Relaxed structures from a DFT study of gaseous GeMe2(CF3); name: dimethyl(trifluoromethyl)germanium

They can include metastable forms and fragments. An ion may have rearranged or come apart. Learned potentials proposed many of the starting structures.

The neutral form of GeMe2(CF3) (3 C, 3 F, 1 Ge and 6 H atoms, doublet), relaxed in ωB97X-D3(BJ):
13
pbc="F F F"
Ge -0.243 -0.601 0.412
C -0.142 -1.186 -1.448
H -1.098 -1.624 -1.769
H 0.08 -0.312 -2.082
H 0.656 -1.93 -1.579
C -1.537 0.834 0.691
H -1.286 1.673 0.022
H -1.507 1.189 1.73
H -2.555 0.487 0.46
F 1.836 1.254 -0.007
C 1.564 0.206 0.821
F 1.654 0.687 2.085
F 2.579 -0.678 0.663

The cation of GeMe2(CF3) (3 C, 3 F, 1 Ge and 6 H atoms, charge +1, singlet), relaxed in ωB97X-D3(BJ):
13
pbc="F F F"
Ge 0.147 0.055 -0.025
C 1.094 0.635 1.515
H 2.152 0.832 1.297
H 1.002 -0.15 2.286
H 0.6 1.538 1.912
C 0.816 -0.294 -1.767
H 0.576 -1.34 -2.027
H 1.899 -0.121 -1.832
H 0.277 0.351 -2.482
F -2.289 0.366 1.291
C -1.814 -0.298 0.236
F -1.951 -1.619 0.448
F -2.51 0.044 -0.852

The anion of GeMe2(CF3) (3 C, 3 F, 1 Ge and 6 H atoms, charge -1, singlet), relaxed in ωB97X-D3(BJ):
13
pbc="F F F"
Ge 0.456 -0.999 0.371
C 0.993 0.752 1.246
H 2.093 0.843 1.215
H 0.686 0.776 2.306
H 0.558 1.629 0.735
C 0.745 -0.4 -1.547
H 0.299 -1.118 -2.257
H 1.831 -0.364 -1.748
H 0.322 0.6 -1.746
F -2.161 -0.585 1.6
C -1.573 -0.514 0.354
F -2.329 -1.362 -0.429
F -1.919 0.744 -0.099
